Relaxed crystal structures

PdTeBrCl (P-1), relaxed in r2SCAN+rVV10:
{"group": "P-1", "cell": {"a": 4.015, "b": 6.819, "c": 7.919, "alpha": 71.22, "beta": 84.08, "gamma": 85.24}, "sites": [["Pd", "2i", 0.235, 0.2562, 0.4909], ["Te", "2i", 0.3167, 0.9891, 0.3211], ["Br", "2i", 0.1815, 0.48, 0.7009], ["Cl", "2i", 0.3105, 0.8053, 0.9316]]}

Bi3Te3BrCl2 (P31m), relaxed in r2SCAN+rVV10:
{"group": "P31m", "cell": {"a": 7.381, "c": 6.456}, "sites": [["Bi", "3c", 0.3349, 0, 0], ["Te", "3c", 0.667, 0, 0.7298], ["Br", "1a", 0, 0, 0.2885], ["Cl", "2b", "1/3", "2/3", 0.2612]]}

Bi3Te3BrCl2 (P63cm), relaxed in r2SCAN+rVV10:
{"group": "P6_3cm", "cell": {"a": 7.385, "c": 12.92}, "sites": [["Bi", "6c", 0.3349, 0, 0], ["Te", "6c", 0.667, 0, 0.8651], ["Br", "2a", 0, 0, 0.1438], ["Cl", "4b", "1/3", "2/3", 0.1301]]}

NbTeBr3 (P-1), relaxed in r2SCAN+rVV10:
{"group": "P-1", "cell": {"a": 7.028, "b": 7.372, "c": 12.866, "alpha": 95.77, "beta": 75.93, "gamma": 104.97}, "sites": [["Nb", "2i", 0.8756, 0.868, 0.8692], ["Nb", "2i", 0.8713, 0.8681, 0.6466], ["Te", "2i", 0.1079, 0.19, 0.7446], ["Te", "2i", 0.7062, 0.1267, 0.7969], ["Br", "2i", 0.0954, 0.6974, 0.7179], ["Br", "2i", 0.5753, 0.663, 0.788], ["Br", "2i", 0.7782, 0.5839, -0.0143], ["Br", "2i", 0.7547, 0.5866, 0.5271], ["Br", "2i", 0.2177, -0.0711, 0.9507], ["Br", "2i", 0.2147, -0.0772, 0.4828]]}

AgTe2Br (P21/c), relaxed in r2SCAN+rVV10:
{"group": "P2_1/c", "cell": {"a": 8.845, "b": 4.793, "c": 16.452, "beta": 134.85}, "sites": [["Ag", "4e", 0.3146, 0.8919, 0.2523], ["Te", "4e", 0.2755, 0.2882, 0.36], ["Te", "4e", 0.9947, 0.4889, 0.1378], ["Br", "4e", 0.6987, 0.6451, 0.4002]]}
